Relaxed structures: amorphous Zn50Hf30Ga20 oxide

A learned potential made each cell by melting and quenching, and DFT then relaxed it at 0 K.

A cell of the glass, with its volume free (Ga8Hf13O59Zn21), relaxed in r2SCAN+rVV10:
101
Lattice="10.7367 0 0 0 10.7367 0 0 0 10.7367" pbc="T T T"
O 8.786 6.427 0.075
O 2.683 0.645 0.236
Zn 1.648 5.57 0.208
O 10.642 10.042 0.241
O 5.999 8.958 0.298
Hf 4.239 7.1 0.386
Hf 10.331 7.855 0.54
O 3.385 8.862 0.535
O 0.749 3.83 0.606
Hf 3.998 2.067 0.683
Zn 7.372 7.679 0.902
O 7.551 3.69 1.037
Hf 9.489 4.626 1.241
O 5.935 6.402 1.208
O 4.85 3.937 1.469
O 2.968 6.104 1.606
O 0.094 6.166 1.651
O 8.808 8.644 1.701
Zn 4.975 9.751 1.717
Zn 2.231 9.958 1.867
Zn 6.798 1.861 1.964
Hf 9.835 10.325 2.089
O 5.083 0.946 2.23
Zn 0.866 2.539 2.151
O 2.765 2.686 2.151
O 0.803 8.553 2.19
O 8.269 0.741 2.423
O 0.853 0.619 2.53
Hf 6.49 4.799 2.457
O 9.866 3.221 2.615
Hf 3.36 4.397 2.994
O 8.266 5.631 2.968
O 3.744 9.615 3.203
Hf 1.255 6.873 3.313
O 1.458 4.792 3.478
O 6.791 3.097 3.632
O 5.053 5.246 3.813
Zn 4.851 0.317 4.114
Zn 8.701 2.863 4.096
O 9.784 9.871 4.152
Zn 8.025 10.699 4.222
O 2.977 6.897 4.348
Zn 0.837 0.285 4.417
O 3.777 3.212 4.625
O 10.446 6.917 4.598
O 6.504 7.067 4.934
Zn 0.608 4.015 4.982
Hf 8.402 6.13 4.971
Zn 3.274 8.965 5.043
O 1.428 9.322 5.033
O 6.426 10.294 5.125
O 9.496 4.316 5.243
Ga 4.625 6.507 5.231
Zn 5.677 3.537 5.306
O 8.767 1.418 5.439
O 0.905 1.978 5.396
Ga 2.729 2.145 5.637
O 3.636 0.481 5.683
Hf 10.41 8.702 5.762
O 7.125 4.789 6.029
O 8.537 7.951 5.998
O 4.582 8.192 6.207
Hf 6.567 8.54 6.424
O 5.877 2.023 6.634
O 1.659 4.609 6.556
Ga 7.428 1.07 6.681
O 4.448 5.255 6.737
Zn 10.364 1.424 6.923
Zn 8.587 3.911 6.986
O 0.743 7.489 7.14
O 10.148 10.206 7.215
Ga 4.467 1.035 7.315
O 3.24 2.477 7.394
Ga 0.468 5.695 7.445
Zn 6.18 5.521 7.645
O 7.41 10.147 7.585
O 9.409 5.56 7.652
O 8.42 2.248 7.887
Hf 3.166 4.385 8.066
O 6.787 7.305 8.065
O 1.858 9.908 8.599
O 0.491 1.853 8.662
Ga 0.839 8.451 8.692
Ga 8.961 10.097 8.682
O 4.855 10.645 8.661
Zn 8.468 6.757 8.871
O 6.575 4.164 9.021
O 1.32 4.887 8.997
O 9.64 8.428 9.21
O 4.018 5.936 9.537
Ga 0.353 3.368 9.594
Zn 3.426 9.924 9.667
Hf 7.659 2.648 9.792
O 3.615 3.299 9.814
Zn 1.026 0.446 9.862
O 8.218 0.543 9.902
Zn 6.362 10.559 9.925
O 9.346 3.724 10.067
O 1.212 7.348 10.124
Zn 5.198 4.453 10.303
O 5.977 1.763 10.658

A cell of the glass, with its volume free (Ga8Hf12O56Zn20), relaxed in r2SCAN+rVV10:
96
Lattice="10.6086 0 0 0 10.6086 0 0 0 10.6086" pbc="T T T"
O 8.67 2.351 0.025
O 6.115 3.565 0.081
O 8.038 5.255 0.299
Ga 10.493 2.571 0.686
O 9.623 7.266 0.718
O 6.234 7.982 0.652
O 0.359 4.388 0.827
O 1.274 8.787 1.038
Zn 6.702 6.291 1.185
Ga 9.572 5.555 1.401
O 2.892 6.008 1.377
O 8.129 10.007 1.353
O 1.883 0.758 1.593
Zn 8.224 1.248 1.645
Zn 9.771 8.92 1.672
Ga 6.077 3.677 1.909
O 4.048 9.315 1.856
Hf 3.908 0.783 2.087
O 4.377 2.891 2.076
Zn 6.083 9.219 2.234
O 10.126 1.883 2.406
Hf 2.647 7.939 2.363
Zn 3.315 4.492 2.468
O 5.851 5.383 2.666
O 7.352 2.674 2.769
O 5.749 0.446 2.964
O 9.099 5.162 3.114
Hf 0.993 0.479 3.385
Zn 9.179 3.175 3.547
O 10.088 9.482 3.485
O 7.016 8.204 3.598
O 1.446 6.787 3.699
O 2.948 1.13 3.85
O 1.997 9.298 3.761
O 3.998 7.373 3.914
Ga 6.57 1.561 4.166
O 2.593 4.101 4.157
Hf 5.908 6.707 4.345
Zn 8.288 9.577 4.315
Ga 0.537 8.209 4.607
O 8.19 0.963 4.694
Zn 3.687 2.596 4.93
O 0.525 1.524 5.006
Ga 9.028 5.616 5.001
Hf 2.64 5.945 5.204
O 5.602 2.574 5.347
Zn 0.944 3.464 5.395
O 9.532 3.772 5.369
O 7.262 5.829 5.535
O 9.963 7.089 5.508
Zn 3.73 8.769 5.503
O 4.596 5.542 5.701
O 0.7 9.466 6.013
O 5.592 7.985 6.144
Zn 9.115 1.82 6.204
O 8.373 9.252 6.196
O 2.433 2.497 6.439
O 2.514 7.514 6.405
O 1.414 5.013 6.506
O 3.365 10.261 6.622
Hf 1.555 0.624 6.675
O 5.915 0.328 6.987
Ga 6.127 2.295 7.154
Hf 5.759 6.019 7.338
Hf 6.792 9.159 7.35
O 10.245 0.754 7.406
Hf 9.954 9.084 7.46
Zn 0.181 5.615 7.783
O 7.89 2.149 7.887
O 6.355 4.217 7.92
Zn 2.752 3.018 8.196
O 4.676 2.189 8.336
O 7.082 7.256 8.276
O 9.936 7.294 8.307
Zn 2.739 7.475 8.275
Hf 4.283 0.156 8.392
O 2.31 0.946 8.562
O 9.297 4.687 8.652
O 4.437 6.539 8.723
O 8.408 9.771 8.755
O 0.609 9.456 9.045
Zn 9.268 0.95 9.098
O 5.777 9.581 9.148
Hf 7.759 3.681 9.335
O 1.508 6.294 9.31
Zn 8.519 6.491 9.298
O 3.215 9.091 9.37
O 2.75 3.633 9.961
Zn 0.457 7.77 10.038
Zn 4.792 8.026 9.968
O 0.293 1.206 10.208
Zn 4.448 2.723 10.288
Zn 7.393 9.311 10.315
Hf 1.85 10.485 10.303
O 3.943 0.799 10.596
Ga 1.983 5.133 10.604

A cell of the glass, with its volume free (Ga8Hf12O56Zn20), relaxed in r2SCAN+rVV10:
96
Lattice="10.5794 0 0 0 10.5794 0 0 0 10.5794" pbc="T T T"
Hf 9.919 0.724 0.129
O 0.952 2.055 0.139
O 4.129 4.42 0.128
O 1.432 4.88 0.115
Zn 3.69 8.521 0.203
O 5.597 8.629 0.257
Zn 2.4 0.602 0.509
Zn 5.776 5.865 0.5
O 0.838 9.916 0.644
O 8.173 10.389 0.568
Hf 6.193 10.529 0.68
O 4.298 0.764 0.927
Zn 7.794 3.172 0.855
O 2.33 7.604 1.063
Hf 4.679 2.781 1.254
Zn 3.147 5.814 1.395
Hf 0.988 3.527 1.524
O 7.029 4.848 1.512
O 10.318 7.252 1.467
Hf 8.839 5.901 1.7
O 6.596 1.945 1.795
O 9.52 3.933 1.76
O 2.756 2.571 2.02
O 4.883 6.564 2.028
O 9.836 0.937 2.31
Hf 0.858 8.674 2.347
Zn 5.818 8.109 2.646
O 2.062 4.955 2.746
O 6.453 9.869 2.676
O 4.713 4.104 2.763
Zn 8.44 10.228 2.785
O 7.503 6.94 2.956
O 1.883 10.495 3.075
O 0.654 2.976 3.54
O 9.682 8.849 3.509
Ga 0.518 1.121 3.676
O 4.662 1.853 3.666
Ga 6.474 2.197 3.662
Hf 5.846 5.517 3.712
O 9.693 5.767 3.749
Ga 3.445 0.492 3.923
Hf 3.022 3.521 3.947
Zn 9.419 3.811 3.878
O 1.75 7.749 3.886
Zn 1.039 5.979 4.104
O 7.082 3.82 4.268
O 7.588 0.956 4.466
O 5.129 7.299 4.451
Hf 8.705 7.466 4.687
Zn 6.217 10.052 4.746
O 4.312 9.809 4.845
O 2.456 1.747 4.945
Zn 3.391 8.079 4.872
O 4.328 4.713 5.105
O 10.519 0.821 5.417
O 1.68 4.574 5.413
O 7.123 6.029 5.494
O 7.478 8.819 5.473
Ga 8.833 1.395 5.814
O 9.1 3.286 5.792
Zn 5.997 7.675 6.191
Ga 7.473 4.317 6.264
O 9.912 7.183 6.3
Ga 3.107 5.336 6.375
O 2.844 7.099 6.472
Zn 0.27 3.823 6.574
Hf 1.871 1.001 6.748
Zn 1.121 7.846 6.777
O 1.558 9.679 7.054
O 7.943 0.925 7.321
O 3.723 1.071 7.44
O 6.297 3.282 7.416
O 5.177 8.659 7.613
O 1.065 2.458 7.766
O 8.167 5.075 7.796
O 3.294 4.44 7.968
Zn 8.49 9.871 8.131
O 0.131 4.925 8.174
Hf 9.367 6.632 8.274
Ga 4.465 10.233 8.257
O 8.041 8.115 8.489
Ga 6.956 1.88 8.614
Hf 5.067 4.266 8.817
O 0.54 7.595 8.836
O 10.107 10.504 8.932
Zn 1.637 3.919 8.984
Zn 1.181 9.436 9.04
Zn 9.211 4.042 9.135
Zn 6.232 7.939 9.06
O 6.084 0.265 9.18
O 5.749 6.053 9.183
O 3.089 9.841 9.54
O 8.577 2.357 9.811
O 5.875 2.791 9.991
O 9.035 5.824 10.233
Zn 0.832 6.706 10.492

A cell of the glass, with its volume free (Ga8Hf12O56Zn20), relaxed in r2SCAN+rVV10:
96
Lattice="10.6043 0 0 0 10.6043 0 0 0 10.6043" pbc="T T T"
Zn 7.802 6.25 0.041
Ga 8.305 0.36 0.287
O 8.123 2.196 0.348
Zn 1.092 0.597 0.384
O 5.202 1.357 0.417
Zn 10.419 8.694 0.42
O 9.517 5.253 0.525
O 4.505 6.609 0.549
Hf 5.687 8.296 0.629
O 6.927 4.396 0.853
O 4.181 3.882 1.016
O 7.096 9.809 0.977
O 9.959 0.043 1.07
Zn 2.818 9.141 1.102
Zn 0.447 6.185 1.438
Hf 3.68 2.045 1.497
Ga 8.644 4.016 1.635
O 6.92 6.923 1.795
O 2.431 0.374 1.943
Hf 5.308 5.254 1.858
O 9.924 7.767 2.073
Zn 6.008 0.181 2.242
O 10.064 2.866 2.177
O 2.043 8.183 2.538
O 5.01 8.922 2.559
Zn 9.534 1.058 2.811
O 8.581 5.13 3.13
O 4.753 1.338 3.169
Ga 0.738 3.641 3.246
O 0.977 5.465 3.175
O 3.839 5.581 3.223
O 7.651 0.978 3.299
O 2.401 2.751 3.323
Hf 8.431 7.149 3.321
Zn 0.34 9.011 3.32
O 5.847 4.04 3.533
Ga 2.082 0.837 3.713
O 0.337 0.297 3.905
Hf 2.45 6.825 3.938
Zn 6.439 2.314 4.029
Ga 5.248 8.147 4.181
Zn 3.925 3.883 4.351
O 6.644 6.927 4.428
O 8.992 8.946 4.368
Zn 7.228 4.958 4.564
O 10.598 3.585 4.936
O 0.805 7.669 4.905
Zn 7.745 10.376 4.879
Zn 4.773 0.298 5.101
O 2.902 0.309 5.233
O 9.098 6.546 5.245
O 3.922 7.414 5.249
O 6.041 9.42 5.297
O 2.2 5.505 5.637
Hf 0.167 5.573 5.72
O 5.951 1.67 5.77
O 7.903 3.806 5.915
O 4.257 3.825 6.244
Hf 10.057 8.504 6.178
O 8.763 0.777 6.255
Zn 6.746 7.607 6.336
Hf 9.693 2.642 6.466
Zn 1.907 0.479 6.863
Hf 3.783 5.843 6.893
O 5.886 6.009 7.031
O 8.209 8.534 7.093
Ga 4.943 2.27 7.223
O 0.786 9.575 7.204
O 10.237 4.486 7.311
O 0.799 2.036 7.388
O 0.143 6.931 7.399
Hf 7.102 4.471 7.625
Ga 7.66 0.853 7.766
O 3.392 1.456 8.027
O 5.912 0.712 8.133
O 8.379 2.603 8.139
O 3.182 7.267 8.156
O 2.996 4.663 8.496
Zn 1.728 8.45 8.527
O 5.741 3.413 8.575
Hf 2.047 2.957 8.757
O 8.27 5.378 8.871
Ga 8.162 8.579 8.914
Hf 10.329 5.73 9.076
O 8.478 10.412 9.122
Zn 4.541 0.329 9.397
O 0.421 3.776 9.603
O 6.719 7.732 9.61
Zn 9.393 2.942 9.76
O 9.461 7.613 9.758
Zn 3.134 6.188 9.87
O 1.415 9.401 10.226
O 1.259 6.423 10.291
Zn 6.234 2.882 10.393
O 4.228 9.38 10.424
O 2.304 2.002 10.51

A cell of the glass, with its volume free (Ga8Hf12O56Zn20), relaxed in r2SCAN+rVV10:
96
Lattice="10.5655 0 0 0 10.5655 0 0 0 10.5655" pbc="T T T"
O 8.954 1.581 0.014
O 7.473 6.657 0.017
O 7.231 9.813 0.365
Zn 1.575 1.726 0.732
Hf 3.223 9.358 0.687
Ga 8.486 3.119 0.927
Hf 9.288 10.376 0.917
O 4.84 6.981 1.07
Hf 0.933 4.977 1.187
Hf 6.74 7.987 1.262
Hf 6.108 0.804 1.505
O 4.029 0.47 1.636
O 6.803 2.893 1.577
O 8.89 8.483 1.724
O 0.333 0.589 1.96
O 9.781 3.762 2.08
O 1.954 3.079 2.167
O 2.218 8.672 2.212
O 8.002 0.686 2.348
O 2.371 5.882 2.369
O 5.788 9.389 2.521
Ga 4.195 6.116 2.559
Zn 3.66 2.84 2.812
O 10.432 6.204 2.827
O 4.781 4.427 2.877
Zn 0.261 2.37 3.014
O 7.118 7.036 3.057
Ga 1.477 7.326 3.232
Ga 6.315 3.491 3.269
O 5.298 1.866 3.357
Hf 9.056 7.628 3.553
Zn 1.08 10.423 3.645
Zn 4.175 0.202 3.726
Zn 9.468 4.687 3.822
Zn 8.174 0.315 4.116
O 0.193 8.699 4.075
O 4.461 7.055 4.155
O 7.618 4.176 4.362
Hf 6.004 8.403 4.385
O 7.988 9.038 4.592
O 0.566 1.635 4.696
O 2.638 10.248 4.711
O 1.933 6.975 5.014
O 5.312 10.048 5.161
O 10.51 4.188 5.315
O 9.425 6.778 5.47
O 7.872 1.27 5.606
Zn 6.96 5.555 5.631
O 5.154 4.864 5.852
Hf 3.604 6.212 5.899
O 3.3 2.147 5.983
O 6.597 7.377 6.06
Hf 0.593 8.11 6.126
Hf 1.278 2.849 6.189
Zn 7.947 3.005 6.34
Ga 2.712 0.325 6.45
Zn 6.087 0.576 6.482
O 2.654 4.554 6.531
Ga 10.035 5.329 6.748
O 9.67 9.282 6.756
Ga 8.024 8.315 6.858
Zn 8.983 0.41 7.081
Hf 4.43 3.451 7.125
O 8.194 4.808 7.094
O 1.892 9.218 7.213
O 6.088 2.369 7.307
O 1.213 1.198 7.412
O 0.568 6.659 7.516
O 3.882 7.191 7.538
O 7.188 9.878 7.577
O 4.094 10.527 7.728
O 0.386 3.905 7.79
O 8.755 2.03 7.939
O 8.379 7.2 8.289
Ga 3.55 8.79 8.328
O 5.469 5.069 8.728
O 3.517 2.974 8.827
Zn 0.946 10.216 8.772
Hf 7.374 5.531 8.922
Zn 1.933 3.987 8.996
Zn 7.165 2.178 9.059
Zn 9.943 2.852 9.136
Zn 6.315 9.918 9.214
Zn 3.943 1.196 9.321
Zn 1.347 6.775 9.276
O 2.281 8.378 9.712
O 8.154 3.941 9.84
O 10.067 9.5 9.845
O 4.776 8.992 9.905
Zn 4.32 5.93 9.991
Zn 9.341 7.654 9.974
O 5.793 1.249 10.067
O 2.325 0.368 10.182
O 2.488 5.405 10.224
O 0.723 3.295 10.465
O 10.509 6.216 10.564

A cell of the glass, with its volume free (Ga8Hf12O56Zn20), relaxed in r2SCAN+rVV10:
96
Lattice="10.6196 0 0 0 10.6196 0 0 0 10.6196" pbc="T T T"
Hf 5.698 10.242 0.013
O 8.359 1.912 0.233
O 2.85 3.248 0.191
O 8.024 4.541 0.255
O 0.021 4.096 0.47
O 9.563 6.916 0.551
Zn 2.7 9.048 0.61
O 1.831 6.381 0.911
O 6.728 6.929 0.895
O 7.467 9.709 0.851
O 4.601 8.804 1.101
O 2.753 0.404 1.208
O 5.364 1.123 1.222
Ga 3.72 1.966 1.241
Hf 6.161 5.075 1.153
O 0.873 9.03 1.446
Hf 9.057 3.24 1.509
Zn 1.842 4.545 1.491
Hf 0.842 0.384 1.731
Ga 0.396 7.253 1.659
O 9.623 1.247 2.475
O 7.219 3.665 2.502
Zn 8.131 10.496 2.504
Zn 6.121 2.095 2.733
Zn 4.836 7.704 2.708
O 4.306 2.88 2.823
O 5.147 5.742 2.849
O 1.502 1.984 2.94
O 2.3 4.666 3.334
O 9.77 3.669 3.411
O 0.287 6.68 3.411
O 8.873 9.065 3.559
O 3.085 8.069 3.733
O 6.853 0.701 3.77
Ga 4.1 4.53 3.862
O 8.342 6.12 3.929
Zn 3.033 1.984 4.099
Zn 2.142 6.448 4.123
O 6.034 8.507 4.1
O 1.048 10.449 4.211
Hf 10.562 1.925 4.263
Zn 7.4 4.473 4.316
O 3.89 0.276 4.446
Hf 10.165 5.227 4.643
Hf 7.857 7.849 4.706
O 5.682 4.162 5.028
Hf 2.636 9.431 5.015
Zn 10.096 9.62 5.004
Hf 5.727 10.321 5.041
O 3.522 5.66 5.441
O 9.466 0.819 5.501
O 0.491 3.361 5.561
O 3.398 3.029 5.671
Zn 5.181 6.157 5.878
O 8.705 4.626 5.987
O 1.006 5.813 5.96
O 9.568 7.945 6.014
O 7.287 9.537 6.311
O 4.404 9.191 6.419
O 5.812 1.318 6.482
Ga 5.197 3.172 6.522
O 6.773 6.827 6.453
Hf 2.163 4.26 6.749
O 1.67 8.872 6.71
Zn 7.986 0.723 6.755
Zn 0.626 7.303 7.16
Zn 9.942 3.13 7.297
Zn 5.972 8.473 7.442
Ga 7.792 5.386 7.465
O 6.442 4.068 7.742
Zn 8.847 8.449 7.681
Zn 3.071 9.202 8.045
O 8.735 1.786 8.104
O 4.164 2.77 8.133
O 1.125 3.174 8.078
Ga 4.946 1.113 8.203
O 3.102 5.155 8.326
O 8.952 4.279 8.614
O 8.216 6.781 8.709
O 0.372 6.302 8.754
O 6.466 1.041 9.231
O 9.037 9.41 9.24
O 4.069 10.481 9.153
O 6.173 8.544 9.321
Hf 7.407 2.978 9.404
Ga 4.121 4.094 9.542
O 2.982 8.06 9.544
Zn 2.099 6.34 9.6
Zn 9.325 0.609 9.652
Zn 1.107 2.73 9.895
Ga 9.728 5.477 9.866
Zn 4.767 7.426 10.22
Hf 8.011 8.003 10.423
O 5.704 3.45 10.462
O 0.367 1.082 10.563
O 4.545 5.606 10.602
